Relaxed structures: Si0.6875Ge0.3125/Si0.15625Ge0.84375 on Si0.5Ge0.5(001)

Each layer is strained to the substrate's lattice, and an alloy is one quasirandom cell.

A superlattice of the two layers (Ge56Si40), relaxed in r2SCAN:
96
Lattice="7.8362 0 0 0 7.8362 0 0 0 33.3625" pbc="T T T"
Si 3.891 3.89 0.648
Si 0.001 0.009 0.691
Ge 3.918 0.028 0.689
Si 0.025 3.908 0.685
Si 5.909 0.008 2.03
Si 1.966 3.925 2.028
Ge 5.868 3.905 2.012
Si 1.928 7.826 2.043
Ge 5.881 1.929 3.445
Ge 1.955 1.955 3.422
Si 1.936 5.878 3.376
Ge 5.902 5.903 3.408
Si 3.913 1.92 4.809
Si 0.005 1.975 4.813
Si 0.032 5.86 4.775
Ge 3.886 5.917 4.779
Si 0.006 3.924 6.122
Ge 3.914 3.897 6.144
Si 3.91 0.019 6.197
Ge 0.009 7.829 6.172
Si 5.857 -0.001 7.545
Ge 1.925 3.915 7.544
Ge 5.912 3.92 7.537
Si 1.98 0.003 7.551
Si 1.953 1.934 8.901
Si 5.883 1.938 8.905
Si 1.957 5.902 8.896
Si 5.879 5.899 8.9
Si 0.008 1.942 10.241
Si 3.91 1.978 10.226
Si 0.003 5.895 10.235
Si 3.914 5.858 10.218
Si 0.029 3.919 11.546
Si 0.004 0 11.594
Si 3.887 3.924 11.571
Ge 3.912 7.83 11.594
Si 5.904 0.002 12.932
Si 1.945 3.943 12.929
Ge 5.888 3.915 12.904
Si 1.93 7.813 12.956
Ge 5.884 1.934 14.332
Ge 1.95 1.962 14.309
Si 1.922 5.876 14.302
Ge 5.915 5.901 14.314
Si 0.005 1.936 15.709
Si 3.912 1.956 15.685
Si 0.024 5.9 15.71
Ge 3.893 5.88 15.673
Si 0.006 0.009 17.06
Ge 3.912 0.029 17.084
Ge 3.919 3.89 17.077
Ge 7.835 3.91 17.062
Ge 1.924 0.012 18.483
Ge 5.911 0.033 18.485
Ge 1.954 3.906 18.499
Ge 5.882 3.886 18.514
Ge 1.968 1.956 19.939
Si 5.871 1.954 19.922
Ge 1.944 5.88 19.902
Ge 5.892 5.883 19.897
Si 3.948 1.955 21.284
Ge 7.806 1.96 21.345
Ge 3.92 5.882 21.303
Ge 7.834 5.877 21.36
Ge 3.924 0.031 22.7
Si 7.832 0.004 22.726
Ge 3.925 3.888 22.701
Si 7.832 3.915 22.727
Ge 1.936 0.008 24.112
Ge 5.901 0.003 24.119
Ge 1.932 3.911 24.119
Ge 5.906 3.916 24.127
Ge 1.946 1.955 25.559
Ge 5.891 1.955 25.557
Ge 1.95 5.882 25.555
Ge 5.887 5.882 25.553
Ge 7.835 1.93 27.007
Ge 3.919 1.959 26.967
Ge 3.924 5.878 26.974
Ge 7.83 5.906 27.015
Ge 3.926 0.004 28.403
Si 7.827 0.009 28.42
Ge 3.924 3.915 28.404
Ge 7.829 3.909 28.414
Ge 1.936 0.005 29.8
Ge 5.898 0.034 29.841
Ge 1.96 3.914 29.826
Ge 5.875 3.885 29.856
Ge 1.95 5.884 31.235
Ge 5.886 5.877 31.245
Ge 1.98 1.952 31.253
Si 5.857 1.959 31.273
Si 3.933 1.971 32.639
Ge 7.819 1.959 32.658
Ge 0.004 5.877 32.688
Ge 3.914 5.862 32.654
